Relaxed structures: Fm-3m Co2MnGe(111) on Fm-3m Na2Se(111)

4 cells of Co2MnGe(111) on 3 of Na2Se(111), with [1-10] along [1-21]; the film is strained by +2.9% and +2.9% in the plane and −3.2% along its normal. The learned potential PET-MAD placed the film on the substrate, for up to three pairs of terminations. DFT then relaxed up to 6 Å on each side of the interface, with the rest of the substrate held and the rest of the film rigid, and the same atoms of each slab alone.

The interface (32 Co, 16 Ge, 16 Mn, 30 Na and 15 Se atoms), relaxed in r2SCAN+rVV10:
109
Lattice="0 8.2494 0 -7.1441 -4.1247 0 0 0 44.8" pbc="T T F"
Na -4.758 -2.748 7.108
Na -7.14 1.377 7.108
Na -2.377 1.377 7.108
Se -7.138 -1.374 7.979
Se -4.756 2.751 7.979
Se -2.375 6.876 7.979
Na -7.134 -4.118 9.002
Na -4.753 0.006 9.002
Na -2.372 4.131 9.002
Na -2.387 -1.378 10.928
Na -4.768 2.747 10.928
Na -0.005 2.747 10.928
Se -4.763 0 11.903
Se 0 0 11.903
Se -2.381 4.125 11.903
Na -4.763 -2.75 12.875
Na -2.381 1.375 12.875
Na 0 5.5 12.875
Na -4.763 0 14.819
Na 0 0 14.819
Na -2.381 4.125 14.819
Se -4.763 -2.75 15.791
Se -2.381 1.375 15.791
Se 0 5.5 15.791
Na -2.381 -1.375 16.764
Na -4.763 2.75 16.764
Na 0 2.75 16.764
Na -4.763 -2.75 18.708
Na -2.381 1.375 18.708
Na 0 5.5 18.708
Se -2.381 -1.375 19.68
Se -4.763 2.75 19.68
Se 0 2.75 19.68
Na -7.115 -4.104 20.65
Na -2.379 4.089 20.647
Na -4.795 0.016 20.65
Na -2.383 -1.374 22.558
Na -4.764 2.749 22.644
Na 0 2.75 22.658
Se -7.048 -4.027 23.569
Se -4.897 0.036 23.573
Se -2.348 3.993 23.562
Na -0.149 5.713 24.449
Na -2.496 1.14 24.454
Na -4.503 5.52 24.452
Co -5.301 0.405 26.089
Co -2.461 3.478 26.071
Co -6.531 4.38 26.079
Co -2.371 6.867 26.501
Mn -4.758 2.751 26.989
Mn -4.831 -1.708 27.107
Mn -1.438 0.926 27.103
Mn -0.848 4.907 27.105
Co -3.707 0.56 27.713
Co -3.386 4.752 27.715
Co -0.034 7.06 27.716
Co -7.137 -1.379 27.758
Ge -5.948 0.691 28.686
Ge -2.377 2.746 28.686
Ge -5.941 4.81 28.685
Ge -2.376 6.874 28.799
Co -4.755 2.752 29.445
Co -4.765 -1.4 29.494
Co -1.203 0.709 29.492
Co -1.154 4.821 29.492
Mn -7.137 -1.374 30.271
Mn -3.583 0.686 30.263
Mn -7.129 2.77 30.264
Mn -3.551 4.8 30.263
Co -5.948 0.692 31.072
Co -2.375 2.748 31.073
Co -5.94 4.817 31.072
Co -2.373 6.878 31.111
Ge -4.751 -1.366 31.921
Ge -1.179 0.696 31.921
Ge -4.751 2.758 31.921
Ge -1.179 4.821 31.921
Co -7.132 -1.366 32.713
Co -3.56 0.696 32.713
Co -7.132 2.758 32.713
Co -3.56 4.821 32.713
Mn -5.942 -3.429 33.505
Mn -2.37 -1.366 33.505
Mn -5.942 0.696 33.505
Mn -2.37 2.758 33.505
Co -4.751 -1.366 34.297
Co -1.179 0.696 34.297
Co -4.751 2.758 34.297
Co -1.179 4.821 34.297
Ge -7.132 -1.366 35.09
Ge -3.56 0.696 35.09
Ge -7.132 2.758 35.09
Ge -3.56 4.821 35.09
Co -5.942 -3.429 35.882
Co -2.37 -1.366 35.882
Co -5.942 0.696 35.882
Co -2.37 2.758 35.882
Mn -4.751 -1.366 36.674
Mn -1.179 0.696 36.674
Mn -4.751 2.758 36.674
Mn -1.179 4.821 36.674
Co -7.132 -1.366 37.466
Co -3.56 0.696 37.466
Co -7.132 2.758 37.466
Co -3.56 4.821 37.466
Ge -5.942 -3.429 38.259
Ge -2.37 -1.366 38.259
Ge -5.942 0.696 38.259
Ge -2.37 2.758 38.259

The strained slab of Fm-3m Co2MnGe(111) alone (32 Co, 16 Ge and 16 Mn atoms), relaxed in r2SCAN+rVV10:
64
Lattice="0 8.2494 0 -7.1441 -4.1247 0 0 0 25.6" pbc="T T F"
Co -5.949 -3.429 6.855
Co -2.376 -1.367 6.855
Co -5.949 0.696 6.855
Co -2.376 2.758 6.855
Mn -4.759 -1.369 7.596
Mn -1.187 0.694 7.596
Mn -4.759 2.756 7.596
Mn -1.187 4.819 7.596
Co -7.14 -1.369 8.238
Co -3.568 0.694 8.238
Co -7.14 2.756 8.238
Co -3.568 4.818 8.238
Ge -5.952 -3.435 9.187
Ge -2.38 -1.373 9.187
Ge -5.952 0.689 9.187
Ge -2.38 2.752 9.187
Co -4.761 -1.373 10
Co -1.189 0.689 10
Co -4.761 2.752 10
Co -1.189 4.814 10
Mn -7.142 -1.373 10.741
Mn -3.57 0.69 10.741
Mn -7.142 2.752 10.741
Mn -3.57 4.814 10.741
Co -5.95 -3.433 11.57
Co -2.378 -1.371 11.57
Co -5.95 0.692 11.57
Co -2.378 2.754 11.57
Ge -4.758 -1.367 12.404
Ge -1.186 0.695 12.404
Ge -4.758 2.757 12.404
Ge -1.186 4.819 12.404
Co -7.139 -1.368 13.196
Co -3.567 0.695 13.196
Co -7.139 2.757 13.196
Co -3.567 4.819 13.196
Mn -5.949 -3.43 13.988
Mn -2.377 -1.367 13.988
Mn -5.949 0.695 13.988
Mn -2.377 2.757 13.988
Co -4.758 -1.367 14.781
Co -1.186 0.695 14.781
Co -4.758 2.757 14.781
Co -1.186 4.819 14.781
Ge -7.139 -1.368 15.573
Ge -3.567 0.695 15.573
Ge -7.139 2.757 15.573
Ge -3.567 4.819 15.573
Co -5.949 -3.43 16.365
Co -2.377 -1.367 16.365
Co -5.949 0.695 16.365
Co -2.377 2.757 16.365
Mn -4.758 -1.367 17.157
Mn -1.186 0.695 17.157
Mn -4.758 2.757 17.157
Mn -1.186 4.819 17.157
Co -7.139 -1.368 17.95
Co -3.567 0.695 17.95
Co -7.139 2.757 17.95
Co -3.567 4.819 17.95
Ge -5.949 -3.43 18.742
Ge -2.377 -1.367 18.742
Ge -5.949 0.695 18.742
Ge -2.377 2.757 18.742

The interface (32 Co, 16 Ge, 16 Mn, 30 Na and 15 Se atoms), relaxed in r2SCAN+rVV10:
109
Lattice="0 8.2494 0 -7.1441 -4.1247 0 0 0 46.08" pbc="T T F"
Na -4.758 -2.748 7.132
Na -7.14 1.377 7.132
Na -2.377 1.377 7.132
Se -7.138 -1.374 8.004
Se -4.756 2.751 8.004
Se -2.375 6.876 8.004
Na -7.134 -4.118 9.026
Na -4.753 0.006 9.026
Na -2.372 4.131 9.026
Na -2.387 -1.378 10.952
Na -4.768 2.747 10.952
Na -0.005 2.747 10.952
Se -4.763 0 11.927
Se 0 0 11.927
Se -2.381 4.125 11.927
Na -4.763 -2.75 12.899
Na -2.381 1.375 12.899
Na 0 5.5 12.899
Na -4.763 0 14.844
Na 0 0 14.844
Na -2.381 4.125 14.844
Se -4.763 -2.75 15.816
Se -2.381 1.375 15.816
Se 0 5.5 15.816
Na -2.381 -1.375 16.788
Na -4.763 2.75 16.788
Na 0 2.75 16.788
Na -4.763 -2.75 18.733
Na -2.381 1.375 18.733
Na 0 5.5 18.733
Se -2.381 -1.375 19.705
Se -4.763 2.75 19.705
Se 0 2.75 19.705
Na -4.762 -0.003 20.665
Na -2.387 4.119 20.69
Na -0.006 8.238 20.673
Na -4.744 2.685 22.636
Na -0.049 2.753 22.633
Na -2.364 6.871 22.642
Se -4.752 0 23.552
Se -0.032 8.199 23.592
Se -2.385 4.077 23.672
Na -4.812 -2.756 24.25
Na -7.1 1.35 24.614
Na -2.34 1.326 24.715
Ge -4.607 1.411 26.93
Ge -0.773 3.55 26.949
Ge -0.819 7.562 26.934
Ge -4.495 5.616 27.036
Co -3.27 3.452 27.435
Co -6.878 -2.683 27.596
Co -3.258 -0.587 27.563
Co -6.865 1.436 27.686
Mn -5.633 3.515 28.336
Mn -2.113 5.561 28.334
Mn -5.643 -0.624 28.39
Mn -2.093 1.447 28.412
Co -4.467 1.446 29.295
Co -0.906 3.511 29.288
Co -4.468 5.567 29.332
Co -0.893 7.627 29.288
Ge -3.287 3.496 30.049
Ge -6.855 -2.686 30.064
Ge -3.276 -0.617 30.057
Ge -6.852 1.446 30.082
Co -2.102 5.559 30.848
Co -5.658 -0.627 30.872
Co -2.094 1.441 30.863
Co -5.655 3.508 30.859
Mn -4.471 1.441 31.69
Mn -0.899 3.504 31.688
Mn -4.469 5.564 31.703
Mn -0.898 7.625 31.686
Co -6.85 -2.682 32.501
Co -3.278 -0.62 32.501
Co -6.85 1.443 32.501
Co -3.278 3.505 32.501
Ge -5.66 -0.62 33.293
Ge -2.088 1.443 33.293
Ge -5.66 3.505 33.293
Ge -2.088 5.567 33.293
Co -4.469 1.443 34.085
Co -0.897 3.505 34.085
Co -4.469 5.568 34.085
Co -0.897 7.63 34.085
Mn -6.85 -2.682 34.877
Mn -3.278 -0.62 34.877
Mn -6.85 1.443 34.877
Mn -3.278 3.505 34.877
Co -5.66 -0.62 35.67
Co -2.088 1.443 35.67
Co -5.66 3.505 35.67
Co -2.088 5.567 35.67
Ge -4.469 1.443 36.462
Ge -0.897 3.505 36.462
Ge -4.469 5.568 36.462
Ge -0.897 7.63 36.462
Co -6.85 -2.682 37.254
Co -3.278 -0.62 37.254
Co -6.85 1.443 37.254
Co -3.278 3.505 37.254
Mn -5.66 -0.62 38.046
Mn -2.088 1.443 38.046
Mn -5.66 3.505 38.046
Mn -2.088 5.567 38.046
Co -4.469 1.443 38.839
Co -0.897 3.505 38.839
Co -4.469 5.568 38.839
Co -0.897 7.63 38.839

The strained slab of Fm-3m Co2MnGe(111) alone (32 Co, 16 Ge and 16 Mn atoms), relaxed in r2SCAN+rVV10:
64
Lattice="0 8.2494 0 -7.1441 -4.1247 0 0 0 25.6" pbc="T T F"
Ge -4.439 1.355 6.86
Ge -0.867 3.417 6.86
Ge -4.439 5.479 6.86
Ge -0.867 7.542 6.86
Co -6.823 -2.774 7.528
Co -3.251 -0.711 7.528
Co -6.823 1.351 7.528
Co -3.251 3.413 7.528
Mn -5.632 -0.712 8.258
Mn -2.06 1.35 8.258
Mn -5.632 3.413 8.258
Mn -2.06 5.475 8.258
Co -4.439 1.355 9.209
Co -0.867 3.417 9.209
Co -4.439 5.479 9.209
Co -0.868 7.542 9.209
Ge -6.82 -2.769 9.963
Ge -3.248 -0.707 9.963
Ge -6.82 1.355 9.963
Ge -3.248 3.418 9.963
Co -5.631 -0.71 10.765
Co -2.059 1.353 10.765
Co -5.631 3.415 10.765
Co -2.059 5.477 10.765
Mn -4.44 1.354 11.593
Mn -0.868 3.416 11.593
Mn -4.44 5.479 11.593
Mn -0.868 7.541 11.593
Co -6.819 -2.767 12.404
Co -3.247 -0.704 12.404
Co -6.819 1.358 12.404
Co -3.247 3.42 12.404
Ge -5.628 -0.704 13.196
Ge -2.056 1.358 13.196
Ge -5.628 3.42 13.196
Ge -2.056 5.483 13.196
Co -4.437 1.358 13.988
Co -0.865 3.42 13.988
Co -4.437 5.483 13.988
Co -0.865 7.545 13.988
Mn -6.819 -2.767 14.781
Mn -3.247 -0.704 14.781
Mn -6.819 1.358 14.781
Mn -3.247 3.42 14.781
Co -5.628 -0.704 15.573
Co -2.056 1.358 15.573
Co -5.628 3.42 15.573
Co -2.056 5.483 15.573
Ge -4.437 1.358 16.365
Ge -0.865 3.42 16.365
Ge -4.437 5.483 16.365
Ge -0.865 7.545 16.365
Co -6.819 -2.767 17.157
Co -3.247 -0.704 17.157
Co -6.819 1.358 17.157
Co -3.247 3.42 17.157
Mn -5.628 -0.704 17.95
Mn -2.056 1.358 17.95
Mn -5.628 3.42 17.95
Mn -2.056 5.483 17.95
Co -4.437 1.358 18.742
Co -0.865 3.42 18.742
Co -4.437 5.483 18.742
Co -0.865 7.545 18.742
